Relaxed structures: amorphous Ni62B19Si19

A learned potential made each cell by melting and quenching, and DFT then relaxed it at 0 K.

A cell of the glass, with its volume free (B18Ni61Si19), relaxed in r2SCAN:
98
Lattice="9.9458 0 0 0 9.9458 0 0 0 9.9458" pbc="T T T"
Ni 0.125 2.676 0.043
Ni 3.597 0.884 0.06
Ni 8.478 0.507 0.176
Ni 7.366 2.676 0.177
Ni 3.096 3.294 0.595
Si 0.948 7.174 0.681
Ni 2.857 8.398 0.721
Ni 4.153 5.69 0.802
Si 6.288 6.599 0.981
Ni 7.861 4.881 1.19
Ni 6.875 8.854 1.297
Ni 5.62 3.817 1.448
Ni 1.71 5.106 1.382
B 0.046 0.599 1.46
B 9.706 4.236 1.49
Ni 1.834 1.42 1.627
Si 4.818 9.79 1.607
B 1.417 9.368 1.672
B 1.105 3.219 1.798
Ni 9.476 8.614 1.823
Ni 6.606 1.337 2.09
B 7.284 3.177 2.224
Ni 9.596 6.154 2.228
Ni 4.678 7.668 2.27
Ni 4.168 1.862 2.441
Ni 9.088 2.236 2.367
B 4.321 3.98 2.824
Ni 1.758 7.742 2.846
Si 8.184 0.004 2.934
Si 3.184 5.882 2.9
Ni 7.454 7.218 2.903
Ni 2.533 3.458 3.228
Ni 5.576 5.604 3.246
Ni 0.774 0.109 3.529
B 2.497 1.366 3.499
Ni 0.337 4.171 3.5
Ni 7.867 4.442 3.648
Ni 3.738 9.607 3.693
B 5.425 1.087 3.785
Ni 5.829 3.094 3.834
Si 9.51 7.689 3.874
Si 5.75 8.052 4.181
Ni 7.39 1.34 4.502
Ni 1.348 6.137 4.625
Si 9.133 2.69 4.733
Ni 3.664 7.194 4.676
B 6.265 4.692 4.949
B 2.209 0.435 5.031
Ni 3.886 1.836 5.024
Ni 1.326 2.2 4.967
Ni 4.107 4.557 4.984
Ni 7.799 8.815 4.996
B 1.737 4.185 5.071
Ni 7.345 6.341 5.144
Si 1.691 8.397 5.087
Ni 5.628 0.038 5.445
Si 9.336 5.157 5.391
Ni 9.35 0.77 5.929
B 2.616 5.389 6.043
Ni 7.564 3.595 6.083
Ni 9.609 7.485 6.085
B 7.442 0.35 6.239
Ni 3.506 9.395 6.281
Si 5.318 3.1 6.403
B 4.147 6.123 6.353
Ni 5.428 7.673 6.42
B 2.529 1.274 6.544
Ni 2.537 3.317 6.667
B 7.559 7.522 6.657
Ni 5.841 5.268 6.849
Ni 2.571 7.219 6.962
Ni 0.945 5.353 7.093
Ni 1.151 9.399 7.12
Ni 9.868 3.082 7.169
Ni 8.419 5.826 7.437
Ni 4.395 1.453 7.618
Ni 8.429 9.067 7.697
Si 5.851 9.533 7.683
Ni 7.455 1.553 7.787
Si 9.69 1.041 8.228
Si 0.507 7.381 8.206
Ni 4.001 4.205 8.303
Ni 1.909 1.612 8.39
Si 8.075 3.785 8.39
Ni 6.721 7.267 8.429
Si 4.5 6.47 8.475
Si 2.961 9.228 8.51
Si 1.704 3.899 8.774
Ni 2.328 6.111 9.142
Ni 6.127 4.9 9.311
B 7.267 8.995 9.349
B 7.866 5.799 9.372
Si 5.092 2.685 9.525
Ni 9.823 5.222 9.536
Ni 6.024 0.652 9.639
Ni 4.969 8.397 9.618
Ni 0.821 9.451 9.657
Ni 8.715 7.544 9.785

A cell of the glass, with its volume free (B20Ni63Si19), relaxed in r2SCAN:
102
Lattice="10.0441 0 0 0 10.0441 0 0 0 10.0441" pbc="T T T"
Ni 2.725 1.981 0.097
Ni 2.255 9.355 0.247
Si 6.175 1.83 0.294
Ni 0.421 3.216 0.503
B 2.418 3.878 0.495
B 1.221 5.137 0.452
B 6.325 7.197 0.548
Ni 4.422 0.153 0.645
Ni 1.343 7.068 0.811
Ni 7.799 8.491 0.882
B 5.682 8.77 1.044
Ni 5.023 5.75 1.304
B 9.281 7.19 1.312
Si 3.6 7.54 1.267
Ni 0.092 9.015 1.279
B 8.436 4.214 1.483
Ni 7.615 6.034 1.5
Ni 8.117 2.221 1.617
B 3.899 3.894 1.617
B 8.651 0.145 1.922
Ni 0.383 1.258 1.861
Ni 6.623 0.27 2.034
Si 2.661 0.678 2.095
Ni 4.686 2.073 2.097
Ni 6.415 3.851 2.086
Ni 2.55 5.333 2.088
Ni 10.031 5.445 2.135
Ni 2.164 2.938 2.459
Ni 6.159 7.7 2.649
B 0.483 7.403 2.684
Si 9.805 3.198 2.815
Ni 2.179 8.427 2.786
B 6.577 2.106 3.013
Ni 4.399 9.4 3.028
Ni 8.718 8.301 3.129
Si 0.405 9.716 3.435
Ni 4.208 4.041 3.524
Si 6.037 5.579 3.522
Ni 3.978 6.685 3.462
Ni 8.37 1.14 3.768
Ni 8.259 4.736 3.762
Ni 3.31 1.435 4.141
Si 7.032 9.282 4.22
Ni 0.772 4.548 4.3
Ni 5.667 0.978 4.443
Ni 0.81 1.843 4.376
B 2.813 5.151 4.369
B 2.514 3.334 4.474
Si 9.608 6.55 4.469
B 3.374 8.235 4.452
Ni 6.31 3.299 4.612
Ni 1.878 6.862 4.773
Ni 7.432 7.008 4.763
Ni 5.299 8.064 5.048
Ni 1.967 9.538 5.057
B 4.096 9.742 5.104
Ni 4.604 5.444 5.521
Ni 9.639 9.651 5.496
B 9.25 1.716 5.734
B 2.224 2.258 5.837
Si 9.17 3.767 5.763
Si 6.994 5.052 5.816
Ni 4.13 3.056 5.86
Ni 7.583 0.561 6.068
B 0.975 1.051 6.252
Ni 2.248 4.412 6.265
B 6.98 8.434 6.25
Si 5.872 1.897 6.52
Ni 0.312 5.757 6.53
Ni 3.453 0.834 6.573
Si 0.983 7.98 6.6
Ni 3.439 8.231 6.567
Ni 8.731 7.588 6.722
Ni 5.551 9.628 6.991
Ni 6.13 6.734 7.086
Ni 5.711 4.062 7.499
Si 3.913 6.175 7.522
Ni 9.495 0.988 7.624
Ni 8.212 4.9 7.7
Ni 1.605 9.807 7.74
Ni 1.627 2.208 7.817
Si 7.955 9.373 7.991
Si 3.376 3.622 8.148
B 9.413 6.426 8.156
Ni 7.258 1.783 8.293
Ni 4.729 1.71 8.505
Ni 1.137 4.45 8.53
Si 3.78 9.655 8.53
Si 9.261 3.048 8.558
Ni 2.352 7.611 8.57
Ni 9.962 8.263 8.884
B 0.944 6.357 9.037
Ni 7.646 7.184 8.956
Si 6.084 5.544 9.228
Ni 4.789 7.653 9.344
Ni 6.28 9.705 9.375
Si 0.758 0.85 9.601
Ni 3.141 5.615 9.617
Ni 7.415 3.772 9.815
Ni 9.321 5.479 9.898
Ni 8.635 0.57 9.961
Ni 4.806 3.681 9.965

A cell of the glass, with its volume free (B18Ni61Si19), relaxed in r2SCAN:
98
Lattice="9.9532 0 0 0 9.9532 0 0 0 9.9532" pbc="T T T"
B 2.188 1.268 0.1
Ni 9.222 8.147 0.058
B 9.037 0.142 0.65
B 8.392 3.321 0.707
Ni 8.437 5.426 0.781
Ni 1.081 9.738 0.849
Si 4.971 8.702 0.943
Ni 7.41 1.588 1.006
B 2.752 4.757 1.002
B 0.074 3.284 1.237
Ni 4.3 6.337 1.219
Si 5.08 2.204 1.417
Ni 6.535 3.925 1.401
B 8.018 7.259 1.507
Ni 1.572 7.477 1.477
Ni 2.026 2.857 1.572
B 9.71 6.723 1.628
Ni 3.251 0.655 1.75
Ni 0.755 5.036 2.134
Ni 9.597 1.376 2.191
Ni 9.357 8.584 2.394
Ni 4.137 4.171 2.472
Ni 6.447 7.879 2.545
Si 7.666 0.032 2.658
Ni 3.576 8.289 2.679
Ni 8.547 3.558 2.754
Si 2.689 5.98 2.846
Ni 5.494 0.398 2.85
B 0.517 3.085 3.025
Si 1.528 9.33 3.059
Si 6.388 5.253 3.26
Ni 8.445 6.216 3.262
Si 3.818 2.143 3.601
Ni 6.004 2.958 3.585
Ni 1.623 1.522 3.704
Ni 0.805 7.012 3.823
Ni 4.597 6.428 3.869
Ni 2.086 3.935 3.992
Ni 9.494 0.178 4.23
Si 5.127 8.573 4.384
Ni 3.42 0.079 4.513
Si 7.717 1.859 4.58
Si 9.93 4.85 4.59
Si 8.669 8.078 4.646
Ni 7.662 4.248 4.934
Si 2.616 7.818 4.913
Ni 7.078 9.618 4.933
Ni 9.798 2.601 4.978
Ni 6.685 7.029 5.025
Si 3.287 5.22 5.313
Ni 5.48 1.4 5.353
Ni 3.776 3.079 5.748
Ni 5.485 4.987 5.709
Si 1.203 0.801 5.837
B 6.12 3.156 5.76
Ni 0.551 8.419 5.95
Ni 8.913 6.342 6.016
Ni 1.41 6.077 6.161
Ni 4.192 7.094 6.365
Ni 8.897 0.291 6.513
Ni 5.135 9.35 6.477
Ni 2.67 9.275 6.707
Ni 1.542 3.636 6.784
Ni 9.008 4.027 6.865
Ni 7.457 2.128 6.958
B 7.023 4.298 6.993
B 6.853 0.182 7.083
Ni 7.537 8.244 7.233
Si 6.223 6.437 7.259
Si 9.806 2.076 7.629
Ni 5.353 3.143 7.618
Ni 3.612 4.96 7.586
B 0.074 5.446 7.703
B 3.401 2.976 7.768
Si 9.683 7.581 7.848
B 3.944 0.324 7.882
Ni 2.176 1.46 7.887
B 4.04 8.446 7.885
B 1.73 5.253 8.105
Ni 2.342 7.282 8.172
Ni 8.122 5.916 8.345
Ni 0.581 9.61 8.302
Ni 8.111 0.231 8.836
Ni 5.598 9.439 8.803
Ni 4.636 6.891 8.897
Si 6.306 1.626 8.993
Ni 7.307 3.653 8.995
Ni 9.722 3.95 9.188
Ni 4.052 1.733 9.35
Ni 2.198 3.611 9.258
B 2.96 5.684 9.435
Ni 3.105 9.294 9.496
Ni 0.752 6.141 9.623
B 1.32 8.186 9.563
Ni 0.265 1.736 9.818
Si 6.253 5.528 9.828
Ni 4.468 4.153 9.899
Ni 6.844 7.64 9.925

A cell of the glass, with its volume free (B20Ni63Si19), relaxed in r2SCAN:
102
Lattice="10.0297 0 0 0 10.0297 0 0 0 10.0297" pbc="T T T"
Ni 3.704 1.824 0.033
Ni 7.28 8.502 0.311
Si 9.499 5.226 0.394
B 7.524 2.176 0.537
Ni 6.179 0.646 0.627
Ni 9.61 2.094 0.572
Ni 7.347 5.865 0.635
B 8.268 0.449 0.779
Ni 9.388 7.464 0.772
B 3.997 0.124 0.863
Si 1.505 8.213 0.987
B 2.963 5.36 1.114
Ni 1.161 3.971 1.275
Ni 6.278 3.469 1.378
Si 4.006 3.499 1.498
Ni 0.163 0.001 1.737
Ni 2.129 1.93 1.895
Ni 5.087 5.648 1.895
Ni 3.231 7.159 2.047
Ni 5.12 8.904 2.004
Ni 8.715 3.855 2.091
Ni 0.976 6.252 2.287
Si 6.84 7.313 2.261
Ni 2.687 9.64 2.301
Ni 4.589 1.493 2.359
Ni 7.744 1.606 2.46
B 0.24 2.407 2.481
Ni 7.943 9.29 2.482
B 6.984 4.976 2.555
Ni 8.682 6.145 2.977
Si 9.937 8.194 2.984
B 6.148 0.332 3.066
Ni 2.845 4.599 3.098
B 1.082 0.964 3.299
B 4.893 7.355 3.295
B 7.218 3.358 3.426
B 2.961 1.235 3.612
Ni 5.287 4.015 3.645
Si 0.423 4.492 3.616
B 2.284 6.377 3.733
B 4.125 5.93 3.966
Ni 4.355 9.961 4.11
Ni 9.175 2.627 4.189
Ni 6.275 8.573 4.193
Ni 9.529 0.194 4.319
B 7.476 0.317 4.323
Ni 6.588 6.005 4.291
Ni 6.186 1.895 4.356
Ni 1.754 2.732 4.363
Ni 3.224 7.847 4.53
Ni 0.631 6.81 4.691
Ni 8.551 8.02 4.732
Ni 1.868 0.092 4.932
B 5.06 7.097 5.069
B 0.447 8.704 5.207
Si 3.81 3.764 5.301
Ni 7.523 3.914 5.436
Si 8.589 5.921 5.436
Ni 3.699 1.609 5.61
Ni 2.492 5.498 5.553
B 7.577 9.341 5.848
Si 0.449 1.707 5.904
Ni 0.083 4.316 5.887
Ni 5.804 0.224 6.139
Ni 8.065 1.296 6.171
Si 3.763 9.3 6.231
Ni 6.73 7.48 6.31
Ni 5.671 2.872 6.529
Si 6.01 5.297 6.533
Ni 1.758 8.238 6.6
Ni 4.181 7.052 6.912
Ni 9.342 8.996 6.907
Ni 2.003 3.211 6.985
Ni 0.083 6.502 7.106
Ni 2.382 0.635 7.441
Si 8.591 3.191 7.38
Ni 4.141 4.648 7.465
B 5.374 8.551 7.496
B 6.394 1.333 7.646
Ni 8.018 5.409 7.606
Si 2.111 5.745 7.804
Si 3.885 2.394 7.875
Ni 7.109 9.348 7.965
Ni 0.148 1.574 8.069
B 0.804 9.725 8.057
Ni 4.728 0.241 8.486
Ni 0.321 4.219 8.557
Ni 6.213 6.851 8.567
Si 8.494 7.481 8.604
Si 3.059 8.521 8.552
Ni 7.928 1.432 8.808
Ni 0.874 7.96 8.826
Ni 5.797 2.594 9.109
Ni 9.304 9.625 9.374
Si 1.594 2.442 9.487
Ni 7.936 3.801 9.504
Ni 2.998 4.158 9.49
Si 5.59 4.841 9.513
Ni 3.899 6.497 9.53
Ni 1.875 0.108 9.841
Si 5.139 8.426 9.819
Ni 1.52 6.057 9.991

A cell of the glass, with its volume free (B18Ni61Si19), relaxed in r2SCAN:
98
Lattice="9.9284 0 0 0 9.9284 0 0 0 9.9284" pbc="T T T"
Ni 1.23 8.618 0.136
Ni 5.162 8.777 0.134
Ni 3.625 2.772 0.152
Ni 3.087 0.478 0.342
Si 4.99 4.528 0.317
B 5.676 6.788 0.333
Si 8.83 8.33 0.359
B 7.424 1.672 0.553
Ni 1.085 6.173 0.585
B 3.207 8.427 0.574
Ni 9.297 0.499 0.715
Ni 7.617 3.701 1.136
Ni 8.521 6.24 1.099
Ni 3.815 6.529 1.11
B 6.952 7.676 1.131
Si 2.192 4.143 1.215
Ni 1.183 1.943 1.415
Ni 7.059 9.746 1.415
Ni 5.648 2.178 1.566
B 9.093 2.334 1.566
Ni 0.043 4.219 1.794
Ni 6.185 5.736 1.925
B 3.977 9.335 1.892
Si 3.44 1.813 2.231
Si 0.867 9.658 2.18
B 7.551 1.765 2.319
Ni 4.167 4.163 2.435
Ni 5.457 8.047 2.495
Ni 2.415 8.077 2.553
Ni 2.093 5.67 2.817
Ni 8.049 7.905 2.9
Si 0.049 6.455 2.982
Si 6.369 3.63 3.135
Ni 5.084 0.466 3.253
Ni 8.916 0.462 3.301
Ni 8.054 5.206 3.301
Ni 1.9 3.084 3.448
B 7.027 9.685 3.358
Ni 8.918 2.909 3.523
B 3.964 8.874 3.702
Ni 2.296 0.482 3.835
Si 6.434 6.641 4.105
Ni 0.401 8.501 4.099
Ni 6.93 1.685 4.234
Ni 4.345 2.578 4.315
Ni 4.091 6.911 4.33
Si 3.143 4.684 4.468
B 2.546 8.5 4.632
Ni 0.297 4.643 4.688
B 8.2 8.892 4.677
Si 0.567 1.846 4.818
Ni 6.066 8.798 4.834
Ni 5.478 4.772 4.907
Ni 1.67 6.709 5.121
Ni 8.666 6.713 5.061
B 5.368 1.149 5.259
Si 7.899 4.362 5.35
Ni 9.369 0.084 5.79
Ni 3.996 9.795 5.811
Ni 2.327 3.039 5.932
Ni 8.572 2.379 6.003
B 1.639 5.02 6.13
B 4.153 1.987 6.263
Ni 6.017 2.821 6.322
Ni 1.717 9.194 6.327
Ni 6.836 0.504 6.449
Ni 5.798 6.84 6.366
Ni 3.614 5.4 6.533
Si 3.518 7.63 6.476
Si 0.074 7.718 6.601
Ni 7.783 8.33 6.661
Ni 0.628 1.746 7.258
Ni 0.109 4.574 7.273
Si 7.943 6.17 7.26
B 8.647 0.931 7.445
Si 2.739 1.064 7.536
Si 5.604 4.79 7.473
Ni 7.767 3.975 7.622
B 2.121 4.274 7.637
B 7.259 1.994 7.699
Ni 1.81 6.622 7.694
Si 5.607 8.828 7.662
Ni 3.913 3.272 7.767
Ni 4.92 1.017 8.019
Ni 9.642 9.367 8.229
Ni 3.273 8.85 8.366
Ni 4.632 6.715 8.564
Ni 9.502 6.87 8.7
Ni 7.291 0.314 8.9
Ni 7.089 7.671 8.971
Ni 8.831 2.346 9.116
Ni 6.175 2.807 9.159
Ni 1.193 3.41 9.193
Ni 2.979 5.085 9.22
Si 1.087 1.022 9.308
Ni 6.843 5.341 9.34
Si 9.205 4.67 9.502
B 2.601 7.104 9.49

A cell of the glass, with its volume free (B20Ni63Si19), relaxed in r2SCAN:
102
Lattice="10.0443 0 0 0 10.0443 0 0 0 10.0443" pbc="T T T"
Ni 6.211 2.366 0.048
Ni 7.419 4.531 0.411
Ni 7.226 7.119 0.566
Ni 1.96 7.407 0.575
B 3.229 8.924 0.742
Ni 8.256 1.154 0.887
Ni 4.969 6.152 1.129
Ni 9.57 7.809 1.169
Ni 9.511 3.38 1.287
Ni 2.286 2.073 1.401
B 5.754 4.162 1.466
Si 7.869 9.149 1.465
Ni 3.744 4.159 1.582
Si 0.396 0.997 1.728
Si 4.587 2.132 1.659
Si 8.912 5.693 1.655
B 2.816 5.963 1.695
Si 5.405 8.412 1.75
Ni 6.103 0.511 1.79
Ni 3.645 0.095 2.213
Ni 7.142 2.873 2.33
Ni 1.387 9.128 2.296
Ni 0.948 6.343 2.43
Ni 3.421 7.681 2.614
Ni 1.416 3.943 2.666
Ni 6.991 5.345 2.827
B 0.048 2.63 3.228
B 3.137 3.066 3.182
Ni 7.346 7.764 3.197
Ni 8.933 0.996 3.292
Si 9.527 8.592 3.443
Ni 5.149 3.933 3.542
Si 5.148 6.467 3.538
Ni 9.328 4.512 3.621
Ni 3.05 5.387 3.642
Ni 1.734 1.594 3.759
Si 6.697 1.272 3.878
Ni 5.355 9.386 3.902
Ni 4.334 1.622 4.019
B 1.022 5.429 4.11
Si 2.88 9.575 4.193
Si 7.287 3.667 4.474
Ni 1.413 7.727 4.503
Si 8.317 6.304 4.639
B 3.693 3.449 4.882
Ni 7.912 9.623 4.925
Ni 0.332 9.945 5.146
Ni 9.621 2.425 5.214
Ni 3.976 7.619 5.151
Ni 1.732 3.905 5.333
B 2.132 5.997 5.328
Si 6.377 8.05 5.341
Ni 6.254 5.686 5.435
Si 5.364 0.698 5.911
Ni 3.854 5.228 5.934
Ni 0.135 6.003 5.868
Ni 5.434 3.404 6.004
Ni 7.323 1.89 6.08
Ni 3.352 1.88 6.2
Ni 8.339 4.416 6.328
B 0.713 8.425 6.348
B 8.923 0.707 6.441
Ni 2.564 9.468 6.363
B 0.182 3.703 6.64
Ni 2.142 7.154 6.842
Ni 8.194 7.253 6.788
B 9.136 9.037 6.787
B 3.845 8.004 7.149
Ni 7.153 9.493 7.223
B 9.729 2.034 7.264
B 5.466 5.231 7.292
Ni 5.704 7.301 7.264
Si 3.606 3.815 7.611
Ni 0.56 0.152 7.715
Ni 1.472 5.004 7.702
Ni 4.697 9.622 7.698
Ni 1.52 2.606 7.78
B 9.366 5.724 7.782
Ni 5.23 1.904 7.919
Si 6.922 3.389 8.018
Ni 0.16 7.622 8.125
Si 2.841 0.878 8.249
Ni 7.373 5.576 8.296
Ni 3.879 6.278 8.262
Ni 8.126 1.475 8.411
Ni 9.317 3.73 8.517
B 7.038 7.785 8.664
B 1.836 6.683 8.807
Ni 2.655 8.695 8.788
B 5.829 6.414 9.244
Si 6.41 0.135 9.334
Ni 5.234 4.497 9.253
Ni 8.495 9.07 9.263
Ni 3.448 2.766 9.523
Ni 0.222 1.584 9.638
Ni 5.016 8.176 9.601
Ni 0.125 5.7 9.757
B 8.201 2.813 9.932
Ni 2.689 5.228 9.897
Si 0.709 9.318 9.916
Ni 4.247 0.491 9.992
Si 1.284 3.579 9.967
